Relaxed structures: P21/c CaTiSiO5(100) on P-3m1 CaCd2Sb2(10-11)

2 cells of CaTiSiO5(100) on 3 of CaCd2Sb2(10-11), with [011] along [1-10-1]; the film is strained by −0.2% and −1.3% in the plane and +0.6% along its normal. The learned potential PET-MAD placed the film on the substrate, for up to three pairs of terminations. DFT then relaxed up to 6 Å on each side of the interface, with the rest of the substrate held and the rest of the film rigid, and the same atoms of each slab alone.

The interface (53 Ca, 42 Cd, 160 O, 42 Sb, 32 Si and 32 Ti atoms), relaxed in r2SCAN+rVV10:
361
Lattice="-6.9986 -8.5888 0 6.9986 -8.5888 0 0 0 61.44" pbc="T T F"
Cd -0.002 -15.151 6.88
Cd -2.335 -6.562 6.88
Cd 2.331 -6.562 6.88
Sb -2.336 -13.601 6.994
Sb 2.33 -13.601 6.994
Sb -0.003 -5.012 6.994
Ca -0.005 -11.463 7.567
Sb -2.339 -9.265 7.606
Sb 2.327 -9.265 7.606
Ca -2.338 -2.874 7.567
Ca 2.328 -2.874 7.567
Sb -0.006 -0.676 7.606
Cd -4.671 -7.915 8.607
Cd -0.005 -7.915 8.607
Cd 4.661 -7.915 8.607
Cd -2.33 -13.267 9.845
Cd 2.335 -13.267 9.845
Cd 0.002 -4.678 9.845
Sb 0 -11.757 10.689
Sb -2.333 -3.168 10.689
Sb 2.333 -3.168 10.689
Ca -2.334 -9.506 10.96
Ca 2.332 -9.506 10.96
Ca -0.001 -0.917 10.96
Sb -4.666 -7.289 11.351
Sb 0 -7.289 11.351
Sb 4.666 -7.289 11.351
Cd 0 -14.349 12.063
Cd -2.333 -5.76 12.063
Cd 2.333 -5.76 12.063
Cd -4.666 -11.349 13.516
Cd 0 -11.349 13.516
Cd 4.666 -11.349 13.516
Sb -2.333 -9.82 14.227
Sb 2.333 -9.82 14.227
Sb 0 -1.231 14.227
Ca -4.666 -7.604 14.572
Ca 0 -7.604 14.572
Ca 4.666 -7.604 14.572
Sb 0 -13.977 14.917
Sb -2.333 -5.388 14.917
Sb 2.333 -5.388 14.917
Cd -2.333 -12.448 15.628
Cd 2.333 -12.448 15.628
Cd 0 -3.859 15.628
Cd -2.333 -9.448 17.081
Cd 2.333 -9.448 17.081
Cd 0 -0.859 17.081
Sb -4.666 -7.919 17.793
Sb 0 -7.919 17.793
Sb 4.666 -7.919 17.793
Ca 0 -14.292 18.138
Ca -2.333 -5.703 18.138
Ca 2.333 -5.703 18.138
Sb -2.333 -12.076 18.483
Sb 2.333 -12.076 18.483
Sb 0 -3.487 18.483
Cd -4.666 -10.547 19.194
Cd 0 -10.547 19.194
Cd 4.666 -10.547 19.194
Cd -4.666 -7.547 20.647
Cd 0 -7.547 20.647
Cd 4.666 -7.547 20.647
Sb 0 -14.607 21.358
Sb -2.333 -6.018 21.358
Sb 2.333 -6.018 21.358
Ca -2.333 -12.391 21.703
Ca 2.333 -12.391 21.703
Ca 0 -3.802 21.703
Sb -4.666 -10.175 22.048
Sb 0 -10.175 22.048
Sb 4.666 -10.175 22.048
Cd -2.333 -8.646 22.759
Cd 2.333 -8.646 22.759
Cd 0 -0.057 22.759
Cd 0 -14.235 24.213
Cd -2.333 -5.646 24.213
Cd 2.333 -5.646 24.213
Sb -2.328 -12.697 24.838
Sb 2.328 -12.658 24.787
Sb 0 -4.127 24.95
Ca -0.016 -10.425 25.224
Ca -4.652 -10.493 25.338
Ca 4.67 -10.449 25.285
Sb 0.014 -16.877 25.603
Sb -2.37 -8.258 25.607
Sb 2.363 -8.236 25.631
Cd -4.693 -6.662 26.215
Cd -0.007 -6.809 26.329
Cd 4.71 -6.728 26.336
Cd 2.277 -11.953 27.502
Cd -2.248 -12.181 27.613
Cd -0.01 -3.487 27.734
Sb -0.027 -10.566 28.422
Sb 4.579 -10.714 28.593
Sb -4.554 -10.877 28.736
Sb -4.78 -6.319 28.996
Ca 0.08 -0.192 29.037
Ca -2.438 -8.462 29.072
Sb -0.058 -6.36 29.141
Sb 4.866 -6.338 29.177
Cd 2.414 -5.043 29.198
Cd -2.443 -4.837 29.199
Cd 0.062 -13.185 29.328
Ca 2.264 -8.616 29.672
O 0.381 -0.683 31.232
O 3.848 -8.403 31.346
O -2.717 -8.293 31.337
O 1.01 -9.39 31.514
O -1.148 -11.224 32.01
O 0.098 -13.634 32.09
O 3.529 -12.665 32.106
O 2.223 -6.408 32.095
O -1.293 -2.645 32.126
O -3.436 -12.626 32.158
O -4.729 -6.519 32.187
Ca -3.445 -10.322 32.292
O 0.042 -5.009 32.252
Ca -0.008 -15.937 32.427
Ca -0.016 -7.375 32.378
Si 0.033 -1.721 32.409
Ti -1.634 -13.012 32.531
Si 0.188 -10.372 32.498
Ca 3.428 -10.324 32.462
Si -3.354 -7.363 32.494
Si 3.537 -7.322 32.485
Ti 1.883 -13.311 32.639
Ti 1.845 -4.616 32.643
Ti -1.651 -4.416 32.644
O 1.304 -2.68 32.872
O 4.804 -6.371 32.958
O 1.296 -11.425 33.124
O -2.195 -6.336 33.058
O -0.451 -9.363 33.632
O -3.878 -8.422 33.628
O 3.042 -8.256 33.737
O -0.428 -0.754 33.655
O -1.474 -12.652 34.372
O 2.038 -5.02 34.446
O 2.086 -13.649 34.465
O -1.472 -4.051 34.456
O 0.232 -15.563 34.855
O -3.286 -10.74 34.86
O 3.727 -10.695 34.867
O 0.234 -6.984 34.855
Ca -2.07 -14.635 35.541
Si -2.077 -11.609 35.514
Ti -3.777 -8.898 35.494
Ti -0.292 -8.842 35.489
Ti 3.198 -8.841 35.527
Ti 6.706 -8.826 35.503
Si 1.41 -6.103 35.548
Si 1.431 -14.71 35.554
Ca 1.436 -11.661 35.572
O 1.454 -9.452 35.572
O -5.538 -9.438 35.564
O -2.037 -8.255 35.573
O 4.963 -8.249 35.587
Ca -2.083 -6.049 35.57
Si -2.091 -2.983 35.559
Ca 1.409 -3.044 35.579
O -0.845 -10.715 36.087
O -4.341 -7.021 36.112
O 2.642 -6.978 36.144
O -0.846 -2.105 36.122
O 0.772 -13.705 36.642
O -2.701 -12.616 36.622
O 0.754 -5.094 36.634
O -2.741 -3.991 36.647
O -0.078 -16.88 37.431
O -3.58 -9.415 37.431
O 3.418 -9.415 37.431
O -0.078 -8.291 37.431
O 1.553 -11.316 37.92
O -1.946 -6.389 37.923
O 5.053 -6.389 37.923
O 1.553 -2.728 37.92
Si -0.739 -15.887 38.546
O 2.756 -13.748 38.536
Ti -2.497 -13.153 38.542
Ti 1.002 -13.142 38.541
O -0.743 -12.546 38.539
Si -4.24 -10.407 38.547
Si 2.759 -10.407 38.547
Ca -0.756 -10.311 38.54
Ca -4.255 -7.395 38.542
Ca 2.743 -7.395 38.542
Si -0.739 -7.298 38.546
O 2.756 -5.159 38.536
Ti -2.497 -4.564 38.542
Ti 1.003 -4.553 38.541
O -0.743 -3.957 38.539
Ca -0.756 -1.722 38.54
O 0.465 -14.972 39.167
O -3.038 -11.324 39.169
O 3.961 -11.324 39.169
O 0.465 -6.384 39.167
O -4.891 -9.413 39.665
O 2.107 -9.413 39.665
O -1.39 -8.293 39.664
O 5.609 -8.293 39.664
O -2.276 -13.709 40.438
O 1.226 -12.586 40.437
O -2.276 -5.12 40.438
O 1.226 -3.997 40.437
O -0.634 -10.68 40.935
O -4.134 -7.025 40.932
O 2.865 -7.025 40.932
O -0.634 -2.091 40.935
Ca 0.586 -14.605 41.559
Ca -2.914 -11.69 41.561
Ca 4.085 -11.69 41.561
Si 0.571 -11.593 41.555
O -2.925 -9.454 41.562
O 4.073 -9.454 41.562
Ti -4.67 -8.857 41.56
Ti 2.328 -8.857 41.56
Ti -1.171 -8.849 41.561
Ti 5.827 -8.849 41.561
O -6.425 -8.252 41.566
O 0.574 -8.252 41.566
Si -2.929 -6.113 41.556
Si 4.069 -6.113 41.556
Ca 0.586 -6.016 41.559
Si 0.572 -3.004 41.555
O -5.223 -10.681 42.18
O 1.776 -10.681 42.18
O -1.727 -7.026 42.181
O 5.272 -7.026 42.181
O -0.086 -12.587 42.671
O -3.587 -5.119 42.672
O 3.412 -5.119 42.672
O -0.086 -3.998 42.671
O -0.964 -9.415 43.461
O 6.034 -9.415 43.461
O -4.461 -8.291 43.461
O 2.538 -8.291 43.461
O 0.67 -14.978 43.953
O -2.83 -11.316 43.95
O 4.169 -11.316 43.95
O 0.67 -6.389 43.953
O -1.627 -13.748 44.566
Ti 0.119 -13.153 44.572
O 1.873 -12.546 44.569
Si -1.624 -10.407 44.576
Si 5.375 -10.407 44.576
Ca -5.138 -10.311 44.569
Ca 1.86 -10.311 44.569
Ca -1.64 -7.395 44.572
Ca 5.359 -7.395 44.572
Si -5.122 -7.298 44.576
Si 1.877 -7.298 44.576
O -1.627 -5.159 44.566
Ti -3.38 -4.553 44.571
Ti 0.119 -4.564 44.572
Ti 3.618 -4.553 44.571
O 1.873 -3.957 44.569
O -0.422 -11.324 45.199
O -3.918 -6.384 45.198
O 3.08 -6.384 45.198
O -0.422 -2.735 45.199
O -2.275 -9.413 45.695
O 4.723 -9.413 45.695
O -5.772 -8.293 45.694
O 1.226 -8.293 45.694
O 0.339 -13.709 46.468
O -3.157 -12.586 46.467
O 0.339 -5.12 46.468
O -3.157 -3.997 46.467
O -5.017 -10.68 46.965
O 1.982 -10.68 46.965
O -1.518 -7.025 46.962
O 5.481 -7.025 46.962
Si -0.314 -14.702 47.586
Ca -0.298 -11.69 47.591
Si -3.811 -11.593 47.585
Si 3.187 -11.593 47.585
O -0.31 -9.454 47.592
Ti -2.055 -8.857 47.591
Ti 4.944 -8.857 47.591
Ti -5.554 -8.849 47.591
Ti 1.445 -8.849 47.591
O -3.809 -8.252 47.596
O 3.19 -8.252 47.596
Si -0.314 -6.113 47.586
Ca -3.797 -6.016 47.589
Ca 3.202 -6.016 47.589
Ca -0.298 -3.101 47.591
O -0.31 -0.865 47.592
O 0.889 -15.615 48.211
O -2.607 -10.681 48.21
O 4.392 -10.681 48.21
O 0.889 -7.026 48.211
O -0.971 -13.708 48.702
O 2.53 -12.587 48.701
O -0.971 -5.119 48.702
O 2.53 -3.998 48.701
O -5.347 -9.415 49.491
O 1.651 -9.415 49.491
O -1.845 -8.291 49.491
O 5.154 -8.291 49.491
O -0.198 -11.316 49.968
O -3.697 -6.39 49.969
O 3.302 -6.39 49.969
O -0.198 -2.728 49.968
O 0.991 -13.751 50.545
O -2.509 -12.545 50.55
O 0.991 -5.162 50.545
O -2.509 -3.956 50.55
Ti -0.747 -13.16 50.636
Ti 2.752 -13.136 50.637
Si 1.026 -10.448 50.575
Ca -2.489 -10.333 50.578
Ca 4.51 -10.333 50.578
Ca -5.989 -7.375 50.58
Ca 1.01 -7.375 50.58
Si -2.473 -7.258 50.574
Si 4.526 -7.258 50.574
Ti -0.748 -4.571 50.636
Ti 2.752 -4.548 50.637
Si 1.026 -1.86 50.575
O -1.275 -14.996 51.266
O -4.774 -11.298 51.266
O 2.224 -11.298 51.266
O -1.275 -6.407 51.266
O 0.359 -9.423 51.694
O -3.14 -8.285 51.693
O 3.859 -8.285 51.693
O 0.359 -0.834 51.694
O -0.588 -12.561 52.43
O -4.089 -5.142 52.431
O 2.909 -5.142 52.431
O -0.588 -3.972 52.43
O -2.31 -10.498 52.992
O 4.688 -10.498 52.992
O -5.811 -7.208 52.989
O 1.188 -7.208 52.989
Ti -6.437 -9.038 53.49
Ti 0.562 -9.038 53.49
Ti -2.938 -8.668 53.489
Ti 4.061 -8.668 53.489
Si -1.224 -11.586 53.599
Si -4.725 -6.12 53.598
Si 2.274 -6.12 53.598
Si -1.224 -2.997 53.599
Ca -0.934 -14.488 53.843
Ca 2.566 -11.807 53.844
Ca -0.934 -5.899 53.843
Ca 2.566 -3.219 53.844
O -4.591 -9.405 54.013
O 2.408 -9.405 54.013
O -1.091 -8.301 54.013
O 5.907 -8.301 54.013
O 0.116 -10.762 54.118
O -3.385 -6.943 54.116
O 3.614 -6.943 54.116
O 0.116 -2.174 54.118
O 1.447 -13.745 54.558
O -2.05 -12.551 54.558
O 1.447 -5.156 54.558
O -2.05 -3.962 54.558

The strained slab of P21/c CaTiSiO5(100) alone (32 Ca, 160 O, 32 Si and 32 Ti atoms), relaxed in r2SCAN+rVV10:
256
Lattice="-6.9986 -8.5888 0 6.9986 -8.5888 0 0 0 36" pbc="T T F"
O -6.027 -9.44 6.501
O 0.971 -9.44 6.501
O -2.527 -8.254 6.502
O 4.471 -8.254 6.501
O -1.178 -11.236 6.949
O -4.677 -6.458 6.948
O 2.321 -6.458 6.948
O -1.178 -2.647 6.949
O 0.028 -13.695 7.061
O -3.471 -12.587 7.062
O 3.527 -12.587 7.062
O 0.028 -5.106 7.061
Ca -0.136 -16.093 7.22
Ca -3.634 -10.19 7.222
Ca 3.363 -10.19 7.222
Ca -0.137 -7.505 7.22
Si 0.158 -10.407 7.469
Si -3.341 -7.286 7.469
Si 3.657 -7.286 7.469
Si 0.158 -1.818 7.469
Ti 1.862 -13.33 7.567
Ti -1.637 -12.953 7.567
Ti 1.862 -4.742 7.567
Ti -1.637 -4.364 7.567
O 1.249 -11.491 8.076
O -2.25 -6.203 8.077
O 4.749 -6.203 8.076
O 1.249 -2.902 8.076
O -0.48 -9.433 8.635
O -3.978 -8.261 8.636
O 3.02 -8.261 8.636
O -0.48 -0.844 8.635
O 2.074 -13.711 9.367
O -1.425 -12.571 9.367
O 2.074 -5.123 9.367
O -1.425 -3.982 9.367
O 0.209 -15.587 9.793
O -3.29 -10.695 9.793
O 3.708 -10.695 9.793
O 0.209 -6.998 9.793
Ti -3.819 -8.859 10.435
Ti 3.18 -8.859 10.435
Ti -0.319 -8.834 10.434
Ti 6.679 -8.834 10.434
Si 1.404 -14.733 10.488
Ca -2.075 -14.615 10.483
Ca 1.425 -11.668 10.483
Si -2.095 -11.55 10.488
O -5.555 -9.457 10.513
O 1.444 -9.457 10.513
O -2.056 -8.236 10.514
O 4.943 -8.236 10.514
Si 1.404 -6.144 10.488
Ca -2.075 -6.026 10.483
Ca 1.425 -3.079 10.483
Si -2.095 -2.961 10.488
O -0.873 -10.679 11.1
O -4.373 -7.015 11.101
O 2.626 -7.015 11.101
O -0.873 -2.09 11.101
O 0.765 -13.696 11.566
O -2.733 -12.586 11.567
O 0.765 -5.107 11.566
O -2.733 -3.998 11.567
O -0.083 -16.874 12.364
O -3.585 -9.408 12.364
O 3.414 -9.408 12.364
O -0.083 -8.285 12.364
O 1.549 -11.31 12.853
O -1.95 -6.383 12.856
O 5.048 -6.383 12.856
O 1.549 -2.722 12.853
Si -0.744 -15.881 13.479
O 2.751 -13.742 13.469
Ti -2.502 -13.147 13.475
Ti 0.998 -13.136 13.474
O -0.748 -12.54 13.472
Si -4.245 -10.401 13.479
Si 2.754 -10.401 13.479
Ca -0.76 -10.305 13.472
Ca -4.26 -7.389 13.475
Ca 2.739 -7.389 13.475
Si -0.744 -7.292 13.479
O 2.751 -5.153 13.469
Ti -2.502 -4.558 13.475
Ti 0.998 -4.547 13.474
O -0.748 -3.951 13.472
Ca -0.76 -1.716 13.472
O 0.46 -14.966 14.1
O -3.043 -11.318 14.102
O 3.956 -11.318 14.102
O 0.46 -6.378 14.1
O -4.896 -9.407 14.598
O 2.103 -9.407 14.598
O -1.394 -8.287 14.597
O 5.605 -8.287 14.597
O -2.281 -13.703 15.371
O 1.222 -12.579 15.37
O -2.281 -5.114 15.371
O 1.222 -3.991 15.37
O -0.639 -10.674 15.868
O -4.138 -7.019 15.865
O 2.86 -7.019 15.865
O -0.639 -2.085 15.868
Ca 0.582 -14.599 16.492
Ca -2.918 -11.684 16.494
Ca 4.08 -11.684 16.494
Si 0.567 -11.587 16.488
O -2.93 -9.448 16.495
O 4.069 -9.448 16.495
Ti -4.675 -8.851 16.494
Ti 2.324 -8.851 16.494
Ti -1.176 -8.843 16.494
Ti 5.823 -8.843 16.494
O -6.429 -8.246 16.499
O 0.57 -8.246 16.499
Si -2.934 -6.107 16.489
Si 4.065 -6.107 16.489
Ca 0.582 -6.01 16.492
Si 0.567 -2.998 16.488
O -5.227 -10.675 17.113
O 1.771 -10.675 17.113
O -1.731 -7.02 17.114
O 5.267 -7.02 17.114
O -0.09 -12.581 17.604
O -3.592 -5.113 17.605
O 3.407 -5.113 17.605
O -0.09 -3.992 17.604
O -0.969 -9.408 18.394
O 6.03 -9.408 18.394
O -4.465 -8.285 18.394
O 2.533 -8.285 18.394
O 0.666 -14.972 18.886
O -2.834 -11.31 18.883
O 4.165 -11.31 18.883
O 0.666 -6.383 18.886
O -1.631 -13.742 19.499
Ti 0.114 -13.147 19.505
O 1.868 -12.54 19.502
Si -1.629 -10.401 19.509
Si 5.37 -10.401 19.509
Ca -5.143 -10.305 19.502
Ca 1.855 -10.305 19.502
Ca -1.644 -7.389 19.505
Ca 5.355 -7.389 19.505
Si -5.126 -7.292 19.509
Si 1.872 -7.292 19.509
O -1.631 -5.153 19.499
Ti 0.114 -4.558 19.505
Ti -3.385 -4.547 19.504
Ti 3.614 -4.547 19.504
O 1.868 -3.951 19.502
O -0.427 -11.318 20.131
O -3.923 -6.378 20.131
O 3.076 -6.378 20.131
O -0.427 -2.729 20.131
O -2.28 -9.407 20.628
O 4.719 -9.407 20.628
O -5.777 -8.287 20.627
O 1.222 -8.287 20.627
O 0.335 -13.703 21.401
O -3.161 -12.579 21.4
O 0.335 -5.114 21.401
O -3.161 -3.991 21.4
O -5.022 -10.674 21.898
O 1.977 -10.674 21.898
O -1.523 -7.019 21.895
O 5.476 -7.019 21.895
Si -0.318 -14.696 22.519
Ca -0.303 -11.684 22.524
Si -3.816 -11.587 22.518
Si 3.183 -11.587 22.518
O -0.314 -9.448 22.525
Ti -2.059 -8.851 22.523
Ti 4.939 -8.851 22.523
Ti -5.559 -8.843 22.524
Ti 1.44 -8.843 22.524
O -3.813 -8.246 22.529
O 3.185 -8.246 22.529
Si -0.318 -6.107 22.519
Ca -3.801 -6.01 22.522
Ca 3.197 -6.01 22.522
Ca -0.302 -3.095 22.524
O -0.314 -0.859 22.525
O 0.884 -15.609 23.144
O -2.611 -10.675 23.143
O 4.387 -10.675 23.143
O 0.885 -7.02 23.144
O -0.976 -13.702 23.635
O 2.526 -12.581 23.634
O -0.976 -5.113 23.635
O 2.526 -3.992 23.634
O -5.352 -9.408 24.424
O 1.647 -9.408 24.424
O -1.85 -8.285 24.424
O 5.149 -8.285 24.424
O -0.202 -11.31 24.9
O -3.701 -6.384 24.902
O 3.297 -6.384 24.902
O -0.202 -2.721 24.9
O 0.986 -13.745 25.478
O -2.513 -12.539 25.482
Si 1.021 -10.442 25.508
Ca -2.494 -10.327 25.511
Ca 4.505 -10.327 25.511
Ca -5.993 -7.369 25.512
Ca 1.005 -7.369 25.512
Si -2.477 -7.252 25.507
Si 4.521 -7.252 25.507
O 0.986 -5.156 25.478
O -2.513 -3.95 25.482
Si 1.021 -1.853 25.508
Ti -0.752 -13.154 25.57
Ti 2.747 -13.13 25.57
Ti -0.752 -4.565 25.57
Ti 2.747 -4.542 25.57
O -1.28 -14.99 26.199
O -4.779 -11.292 26.199
O 2.22 -11.292 26.199
O -1.28 -6.401 26.199
O 0.354 -9.417 26.627
O -3.145 -8.279 26.625
O 3.854 -8.279 26.625
O 0.354 -0.828 26.627
O -0.592 -12.555 27.363
O -4.094 -5.136 27.364
O 2.905 -5.136 27.364
O -0.592 -3.966 27.363
O -2.315 -10.492 27.925
O 4.684 -10.492 27.925
O -5.816 -7.202 27.922
O 1.183 -7.202 27.922
Ti -6.441 -9.032 28.423
Ti 0.557 -9.032 28.423
Ti -2.942 -8.662 28.422
Ti 4.056 -8.662 28.422
Si -1.228 -11.58 28.532
Si -4.73 -6.114 28.531
Si 2.269 -6.114 28.531
Si -1.228 -2.991 28.532
Ca -0.938 -14.482 28.776
Ca 2.562 -11.801 28.777
Ca -0.938 -5.893 28.776
Ca 2.562 -3.212 28.777
O -4.595 -9.399 28.946
O 2.404 -9.399 28.946
O -1.096 -8.295 28.946
O 5.903 -8.295 28.946
O -3.389 -6.936 29.049
O 3.609 -6.936 29.049
O 0.111 -10.756 29.051
O 0.111 -2.167 29.051
O 1.442 -13.738 29.491
O -2.055 -12.545 29.491
O 1.442 -5.149 29.491
O -2.055 -3.956 29.491
